Relaxed structures: amorphous Hf45Al29Zr26 oxide

A learned potential made each cell by melting and quenching, and DFT then relaxed it at 0 K.

A cell of the glass, with its volume free (Al10Hf16O65Zr9), relaxed in r2SCAN+rVV10:
100
Lattice="10.4301 0 0 0 10.4301 0 0 0 10.4301" pbc="T T T"
O 5.888 0.165 0.231
O 5.843 2.898 0.383
O 0.67 0.867 0.633
O 8.56 2.205 0.552
O 1.006 3.597 0.717
Hf 10.062 5.293 0.651
Hf 5.088 8.752 0.764
Hf 4.935 4.769 0.869
O 7.201 8.032 0.943
O 7.273 5.264 1.05
Al 2.367 6.859 1.085
Zr 9.222 8.708 1.227
O 3.495 10.19 1.175
Al 10.205 2.262 1.283
Al 1.677 10.03 1.396
Hf 4.812 1.405 1.566
O 5.278 6.779 1.778
Hf 7.461 3.33 1.944
O 3.205 5.4 1.869
O 0.833 6.349 1.918
O 3.189 2.582 1.991
Al 2.175 3.973 1.971
O 9.452 3.981 2.077
Al 7.072 6.691 2.184
O 0.456 8.992 2.511
O 6.586 1.561 2.622
O 8.816 6.947 2.631
O 2.836 7.948 2.554
O 5.504 3.961 2.693
O 5.46 9.453 2.784
O 8.598 9.837 2.826
O 9.968 1.714 2.975
O 1.893 0.449 3.068
O 4.313 1.266 3.62
O 1.498 3.633 3.557
Zr 4.261 6.689 3.631
Al 2.49 2.06 3.771
Hf 0.758 7.266 3.823
Zr 3.546 9.742 3.842
O 7.75 3.525 3.948
Hf 7.038 10.354 3.923
O 6.684 6.432 3.97
Hf 0.009 -0.001 4.085
Zr 9.879 3.399 4.239
O 10.078 5.465 4.41
Al 8.526 6.474 4.411
Zr 5.524 2.976 4.531
O 2.304 6.216 4.536
O 4.64 5.174 4.928
O 4.15 8.142 4.916
O 9.507 7.932 5.025
O 1.509 8.937 4.959
O 1.017 1.62 5.115
O 3.392 2.912 5.181
O 8.847 0.399 5.267
O 6.423 1.37 5.347
O 6.77 8.978 5.291
O 3.306 0.168 5.685
Zr 2.742 4.761 5.833
Al 6.253 5.671 5.795
O 8.019 5.852 6.002
O 9.113 3.123 6.169
O 6.053 3.936 6.376
Al 2.615 9.109 6.569
Hf 7.952 1.505 6.723
Hf 2.314 1.652 6.814
Al 9.252 7.902 6.794
O 1.343 3.802 6.915
O 5.556 6.753 7.006
Hf 6.128 8.84 7.12
Zr 9.198 4.711 7.427
O 10.188 6.483 7.382
O 2.212 7.547 7.541
O 4.165 8.94 7.523
O 1.759 10.301 7.631
O 3.429 5.159 7.717
O 3.898 2.488 7.764
O 7.812 7.824 7.801
O 7.033 0.012 7.869
O 10.122 8.987 7.91
O 9.225 1.321 8.321
O 6.891 2.439 8.343
Zr 5.329 3.688 8.351
Hf 4.062 7.054 8.417
O 7.653 5.025 8.574
O 1.424 2.009 8.746
Hf 0.719 7.524 8.868
Hf 1.856 3.932 9.014
Hf 0.287 0.275 9.057
O 10.209 4.421 9.191
O 5.728 8.16 9.293
O 5.401 5.632 9.504
Zr 7.264 6.777 9.456
Hf 7.475 1.001 9.695
O 3.591 3.932 10.049
O 1.549 5.984 10.022
O 9.352 7.008 10.165
O 8.852 9.995 10.199
O 3.509 7.621 10.369
O 0.987 8.892 10.428

A cell of the glass, with its volume free (Al10Hf16O65Zr9), relaxed in r2SCAN+rVV10:
100
Lattice="10.5604 0 0 0 10.5604 0 0 0 10.5604" pbc="T T T"
O 3.351 9.787 0.047
O 0.382 9.91 0.028
Zr 6.721 3.902 0.221
Zr 3.13 5.463 0.449
Hf 7.899 6.833 0.359
O 2.09 7.47 0.359
O 1.781 1.407 0.56
O 5.064 1.586 0.554
O 9.927 7.492 0.692
O 8.484 5.01 0.874
O 7.636 8.747 0.972
O 8.981 0.685 1.139
O 0.891 5.218 1.145
Al 1.997 10.279 1.094
O 4.962 4.465 1.273
Zr 3.552 2.363 1.544
O 10.11 2.943 1.481
Zr 9.57 9.356 1.594
O 6.71 6.553 2.046
O 7.086 3.107 2.134
O 3.112 6.066 2.334
O 1.152 9.211 2.296
Hf 1.506 7.199 2.433
O 3.076 0.519 2.547
O 4.904 8.978 2.724
Zr 8.583 1.848 2.765
Hf 0.419 4.077 2.899
Hf 6.731 8.445 2.856
O 2.171 3.27 2.978
Hf 6.013 4.877 3.188
O 9.213 8.12 3.188
O 7.814 10.251 3.155
O 4.536 3.001 3.457
O 0.329 5.975 3.637
O 8.028 5.07 3.806
O 10.098 0.643 3.993
Zr 3.572 9.749 3.961
O 2.655 7.914 4.055
O 9.706 3.134 4.176
O 5.31 6.348 4.372
O 7.548 1.906 4.515
Al 3.021 3.484 4.565
Hf 9.163 6.615 4.623
Hf 5.618 1.883 4.841
O 7.365 8.018 4.793
Zr 8.949 9.701 4.828
Al 3.646 6.821 5.133
O 5.173 10.517 5.071
O 6.039 3.994 5.173
O 3.191 5.093 5.27
O 1.35 3.484 5.394
O 10.258 8.151 5.444
Zr 8.064 3.746 5.537
Hf 0.216 1.755 5.703
O 2.302 10.389 5.674
O 3.781 2.378 5.859
Al 6.217 6.862 5.947
O 4.714 8.047 5.996
O 7.791 5.979 6.084
O 10.094 5.441 6.387
O 2.137 7.022 6.364
O 10.351 10.412 6.433
O 9.131 2.211 6.622
Hf 1.246 8.844 6.622
O 7.826 10.026 6.561
Hf 1.571 5.159 6.723
O 6.247 2.17 6.757
Al 3.062 1.054 6.932
Hf 5.814 9.476 7.076
O 5.301 5.687 7.241
O 1.497 1.72 7.433
Hf 4.9 3.724 7.358
O 8.003 4.092 7.613
Al 8.711 5.688 7.563
O 6.75 7.708 7.568
O 4.078 10.354 7.571
Al 9.187 9.962 7.698
O 2.912 4.161 7.851
O 10.05 8.498 8.052
Hf 7.718 2.071 8.256
O 2.005 8.545 8.508
O 3.744 1.915 8.556
O 6.516 0.348 8.676
Al 5.523 6.852 8.652
O 9.182 0.678 8.839
Al 2.239 2.84 8.896
O 0.997 5.699 8.927
O 5.975 3.266 9.025
O 5.031 8.667 9.034
O 9.141 6.198 9.191
O 0.505 3.067 9.354
Hf 4.723 0.375 9.536
O 3.97 6.544 9.542
Hf 0.467 7.564 9.531
Al 3.349 8.258 9.677
O 6.519 5.914 9.826
O 8.487 2.919 9.972
Hf 10.132 4.565 10.29
Zr 10.342 1.403 10.388
O 2.887 3.548 10.497

A cell of the glass, with its volume free (Al10Hf15O63Zr9), relaxed in r2SCAN+rVV10:
97
Lattice="10.5179 0 0 0 10.5179 0 0 0 10.5179" pbc="T T T"
O 3.526 9.918 0.225
O 4.464 1.618 0.341
Hf 0.409 6.038 0.267
Zr 5.499 3.285 0.484
Hf 7.897 8.728 0.543
O 7.366 2.305 0.607
O 9.301 4.472 0.892
O 1.445 4.567 0.884
O 1.226 7.696 0.983
O 8.984 6.859 1.062
O 1.082 10.443 1.099
Al 9.003 2.735 1.221
Hf 2.852 0.981 1.353
O 4.238 4.592 1.535
O 6.837 5.253 1.478
O 6.24 8.139 1.535
Hf 5.099 6.425 1.579
O 3.613 7.838 1.754
Al 2.584 4.391 2.135
O 8.965 9.467 2.164
Al 10.347 0.031 2.275
O 10.096 1.763 2.317
O 2.719 2.677 2.66
O 5.458 2.559 2.788
Zr 8.38 5.427 2.808
O 8.267 3.142 2.922
Zr 1.787 7.767 2.949
O 6.179 10.473 2.906
O 3.216 10.375 3.092
O 2.374 5.795 3.192
Zr 4.922 9.005 3.215
O 0.66 9.608 3.541
Zr 7.02 1.591 3.621
O 10.22 4.521 3.627
O 7.86 7.384 3.572
O 5.19 6.699 3.686
Al 4.068 2.727 3.86
Al 10.013 2.753 3.884
O 10.469 7.152 3.95
Hf 9.187 8.786 4.179
O 3.08 8.047 4.399
O 8.648 0.244 4.465
O 0.754 1.677 4.716
O 4.098 4.228 4.687
O 7.432 5.133 4.656
Hf 2.09 0.188 4.832
Al 0.047 5.664 4.886
Hf 3.507 6.001 5.108
O 5.588 8.911 5.126
O 3.724 1.526 5.158
Zr 6.627 7.017 5.271
O 6.553 2.21 5.462
O 9.123 2.809 5.468
O 1.576 5.655 5.615
O 8.314 8.165 5.982
O 0.34 9.878 6.026
Zr 9.561 0.948 6.231
Zr 7.62 3.981 6.399
O 9.66 5.453 6.411
O 2.821 9.524 6.397
O 4.869 7.01 6.525
Al 4.535 8.924 6.719
Hf 4.992 1.919 6.824
O 5.642 3.91 7.089
O 7.198 5.99 7.189
Al 1.331 9.037 7.221
O 5.3 10.483 7.208
O 3.198 5.396 7.288
O 0.4 7.55 7.277
O 8.195 0.512 7.525
Hf 1.234 5.635 7.633
Hf 8.92 7.078 7.556
O 0.23 1.413 7.926
O 3.429 1.614 8.116
O 8.545 3.397 8.177
Hf 4.921 5.416 8.313
O 1.187 3.773 8.46
O 4.139 8.744 8.536
Al 10.166 2.946 8.649
O 5.998 1.836 8.773
O 1.485 9.358 8.932
O 9.845 5.726 9.021
Al 2.659 2.877 9.071
Hf 4.772 0.136 9.255
O 1.828 6.533 9.343
Hf 7.78 1.122 9.362
O 3.984 3.953 9.446
O 7.896 7.463 9.351
O 6.369 4.622 9.603
Hf 0.5 0.365 9.727
O 9.68 2.098 10.143
Zr 8.024 5.499 10.131
O 4.575 6.646 10.078
Hf 3.026 8.04 10.138
O 6.598 10.097 10.05
O 9.181 10.08 10.07
O 1.871 1.862 10.277

A cell of the glass, with its volume free (Al10Hf16O65Zr9), relaxed in r2SCAN+rVV10:
100
Lattice="10.7992 0 0 0 10.7992 0 0 0 10.7992" pbc="T T T"
O 4.077 2.261 0.017
Hf 2.067 5.796 0.053
O 8.996 7.427 0.121
O 5.945 7.473 0.302
O 9.768 0.456 0.363
Al 5.851 2.368 0.524
Al 9.531 5.825 0.62
Hf 5.92 5.403 0.692
Zr 3.76 0.369 0.77
O 3.375 9.123 0.803
Hf 9.488 9.28 0.814
O 1.84 1.062 0.899
O 8.572 4.332 0.898
Hf 9.136 2.297 1
O 7.565 9.76 1.111
Al 4.641 8.057 1.293
O 2.116 4.098 1.536
O 5.656 0.932 1.708
O 5.666 3.571 1.862
O 1.861 6.718 1.882
O 4.511 6.473 2.071
O 10.632 2.104 2.363
O 9.962 5.893 2.366
Hf 1.86 2.324 2.532
O 7.027 5.943 2.456
O 10.207 8.711 2.611
O 3.445 1 2.786
O 5.237 8.808 2.777
Hf 6.8 10.192 2.835
O 8.252 2.724 2.913
Zr 3.112 5.216 3.038
Hf 8.491 4.702 3.178
O 8.708 0.109 3.351
Zr 5.056 2.194 3.414
Hf 0.532 7.147 3.41
O 3.362 3.322 3.641
Hf 5.981 7.131 3.74
O 7.499 8.527 3.888
Zr 9.811 1.727 4.231
O 1.467 5.45 4.249
O 4.774 5.392 4.245
O 6.084 0.613 4.285
O 1.564 8.577 4.423
O 1.058 2.41 4.49
Zr 9.348 9.297 4.517
O 9.917 4.082 4.616
O 9.85 7.25 4.942
O 10.743 0.014 5.022
O 7.539 5.046 5.017
Al 0.837 4.05 5.194
O 5.625 2.783 5.377
O 5.558 7.204 5.719
O 8.429 2.198 5.751
Zr 5.629 4.696 5.942
Hf 1.488 9.714 6.008
O 8.171 10.244 5.972
Hf 6.737 1.014 6.206
O 2.272 3.874 6.326
O 2.377 0.743 6.538
Hf 8.866 4.036 6.485
O 2.462 6.865 6.686
O 0.023 3.055 6.846
Al 9.904 7.173 6.756
O 10.651 8.818 6.797
O 5.409 10.497 6.845
Al 1.638 2.252 6.91
O 10.285 5.508 7.141
Hf 4.287 7.635 7.16
O 3.115 9.27 7.203
Al 2.614 5.301 7.267
O 7.008 4.328 7.385
O 4.385 5.247 7.558
O 8.58 7.786 7.801
Zr 9.055 10.015 7.781
O 4.492 2.231 7.911
Zr 3.989 0.247 8.027
O 7.569 0.812 8.117
O 10.62 0.317 8.235
O 5.601 7.987 8.55
O 8.971 3.67 8.635
O 1.752 2.33 8.738
Hf 0.156 3.869 8.899
O 2.107 4.789 8.901
Al 7.374 4.179 9.078
Zr 3.868 3.513 9.26
Hf 7.295 7.709 9.483
O 8.104 9.638 9.576
O 2.6 10.558 9.612
Al 7.038 0.292 9.751
O 2.462 7.369 9.766
O 5.276 0.093 9.853
O 7.286 5.728 9.862
Hf 0.673 0.746 10.006
O 5.982 3.646 10.009
Al 2.158 8.957 10.287
O 10.642 2.661 10.434
O 0.092 5.396 10.366
O 0.494 9.39 10.55
O 4.035 5.158 10.657
O 7.428 1.697 10.797

A cell of the glass, with its volume free (Al10Hf15O63Zr9), relaxed in r2SCAN+rVV10:
97
Lattice="10.4108 0 0 0 10.4108 0 0 0 10.4108" pbc="T T T"
Zr 7.582 5.977 0.222
O 8.759 1.049 0.323
O 8.642 4.204 0.289
O 6.472 10.183 0.365
Hf 4.01 4.324 0.46
Hf 0.078 8.305 0.546
Al 7.95 2.61 0.721
O 8.331 8.107 0.775
Zr 5.058 1.191 0.997
Zr 0.381 4.52 0.967
O 5.089 8.269 1.106
O 1.945 8.128 1.161
O 2.123 0.994 1.348
O 5.394 5.406 1.316
O 2.441 5.063 1.393
Zr 0.046 1.194 1.476
Al 6.853 8.812 1.466
O 10.167 6.396 1.6
O 6.546 2.311 1.846
O 10.132 9.683 2.03
O 9.049 2.598 2.239
O 3.706 2.954 2.207
Hf 3.466 8.677 2.2
O 7.577 6.163 2.297
O 4.234 0.176 2.547
O 0.945 3.684 2.803
Al 9.126 6.546 3.045
Al 2.717 4.371 3.185
O 6.645 8.972 3.156
Hf 2.754 1.453 3.289
Hf 5.693 5.968 3.254
O 4.012 7.245 3.498
O 0.749 1.107 3.564
Hf 7.561 2.316 3.642
O 1.897 8.944 3.84
O 4.331 4.676 4.046
O 9.128 8.065 3.96
O 6.745 4.233 4.088
Zr 10.403 9.692 4.092
O 1.772 5.606 4.235
O 9.477 5.375 4.313
O 8.482 0.64 4.361
Al 7.44 8.361 4.549
O 2.389 3.041 4.642
O 5.852 1.891 4.839
O 6.855 6.69 4.763
Hf 0.476 3.953 4.853
Zr 2.429 7.309 5.006
O 3.518 0.773 5.089
O 8.851 3.108 5.088
Al 5.292 3.625 5.17
Hf 7.945 5.13 5.731
O 4.243 8.922 5.941
O 7.071 9.189 6.032
Hf 5.452 0.171 6.112
O 10.239 10.192 6.087
Hf 9.043 1.408 6.234
O 0.553 2.38 6.314
Hf 2.689 1.918 6.488
O 3.445 6.369 6.499
O 8.716 6.91 6.544
O 1.007 7.785 6.484
O 4.01 3.614 6.591
O 6.448 4.001 6.577
O 1.292 4.802 6.841
Al 4.457 7.685 7.07
O 7.139 1.351 7.19
O 9.265 4.454 7.235
Al 2.996 4.88 7.347
O 5.905 6.69 7.294
O 4.545 1.348 7.479
O 2.105 0.288 7.744
Zr 10.328 6.289 7.74
Hf 7.484 7.914 7.851
Zr 0.558 9.428 7.877
Zr 5.748 2.944 8.144
O 9.436 1.614 8.255
Hf 0.229 3.28 8.325
O 6.144 9.57 8.34
O 2.203 2.768 8.358
O 8.891 9.363 8.35
O 4.093 7.779 8.781
Al 5.163 6.227 8.908
O 3.647 5.154 8.98
O 8.648 6.554 9
O 0.579 7.743 9.047
Hf 7.742 0.466 9.073
O 6.056 4.729 9.368
O 0.543 5.024 9.383
Hf 2.358 1.086 9.672
O 6.801 2.223 9.702
O 6.362 7.373 9.657
Al 5.099 8.928 9.746
O 0.719 10.185 9.927
O 4.171 2.469 10.036
O 3.937 10.288 10.113
O 0.659 2.624 10.384

A cell of the glass, with its volume free (Al10Hf16O65Zr9), relaxed in r2SCAN+rVV10:
100
Lattice="10.5443 0 0 0 10.5443 0 0 0 10.5443" pbc="T T T"
O 7.867 0.138 0.048
O 2.172 4.704 0.002
O 4.668 3.504 0.365
O 1.418 1.316 0.822
O 4.419 8.89 0.873
O 5.105 6.084 0.95
O 9.903 5.005 1.158
Al 5.144 10.512 1.2
Hf 1.178 6.172 1.308
Hf 2.77 2.72 1.437
O 0.837 8.284 1.437
Zr 2.053 10.052 1.54
O 3.747 0.892 1.619
O 8.857 9.069 1.636
O 8.585 1.856 1.674
Al 8.025 0.113 1.854
Al 4.453 7.468 1.939
Zr 5.92 4.394 1.97
O 7.555 5.684 2.361
O 2.957 6.592 2.412
O 6.37 10.423 2.429
O 1.688 4.272 2.525
O 0.378 10.35 2.765
O 4.217 3.491 2.869
Al 9.243 5.254 2.889
O 10.513 6.539 3.032
Zr 10.025 8.533 3.188
O 1.996 1.891 3.335
Al 8.469 2.375 3.337
O 6.889 3.162 3.387
O 9.711 3.606 3.47
O 5.175 7.936 3.506
O 2.66 9.307 3.479
O 5.388 5.362 3.707
O 8.395 0.678 3.78
Hf 3.193 5.063 3.848
Al 0.858 3.186 3.883
O 7.937 8.477 4.058
Hf 6.893 6.731 4.162
Hf 1.311 0.311 4.478
O 8.631 5.717 4.634
Hf 6.869 10.196 4.601
Al 5.616 3.203 4.69
O 5.609 1.433 4.97
Hf 3.658 8.458 5.034
O 0.221 1.9 5.108
O 1.674 4.236 5.069
O 0.049 9.282 5.068
O 4.089 3.983 5.425
O 3.601 6.462 5.367
O 5.243 9.46 5.68
O 2.776 10.339 5.755
O 6.425 4.021 6.104
O 6.298 6.8 6.135
Zr 9.553 5.584 6.433
O 0.713 6.554 6.369
O 7.83 10.272 6.401
Zr 4.398 0.698 6.488
Al 2.606 3.689 6.519
O 9.121 3.448 6.674
Hf 4.968 5.423 6.736
Al 10.37 2.199 6.804
O 8.767 7.469 6.779
Zr 9.65 9.376 6.875
O 3.662 2.402 7.154
O 0.236 0.574 7.44
O 1.256 3.006 7.421
O 3.023 8.126 7.379
O 6.019 1.587 7.75
Hf 7.394 3.353 7.818
O 2.917 4.997 7.863
O 7.98 5.387 7.983
Hf 7.192 7.412 8.102
Hf 1.456 6.93 8.175
O 0.331 8.572 8.337
O 3.613 0.258 8.412
O 8.425 1.617 8.395
O 5.849 9.031 8.44
O 5.367 4.063 8.517
O 0.157 5.125 8.457
O 5.239 6.561 8.531
O 8.411 9.124 8.622
Hf 7.055 0.099 8.765
Al 1.435 3.864 9.026
Hf 4.573 2.2 9.136
Zr 3.891 8.76 9.083
Hf 1.472 0.806 9.19
O 2.674 2.495 9.625
O 0.205 2.735 9.626
Hf 4.143 5.346 9.82
O 2.925 7.032 9.819
O 7.984 3.65 9.914
Hf 9.18 5.36 9.859
O 8.143 7.069 9.946
O 10.312 0.054 10.049
O 0.215 6.835 10.12
O 2.245 9.683 10.071
O 5.525 0.722 10.172
Zr 9.164 1.864 10.309
Zr 9.711 8.666 10.258
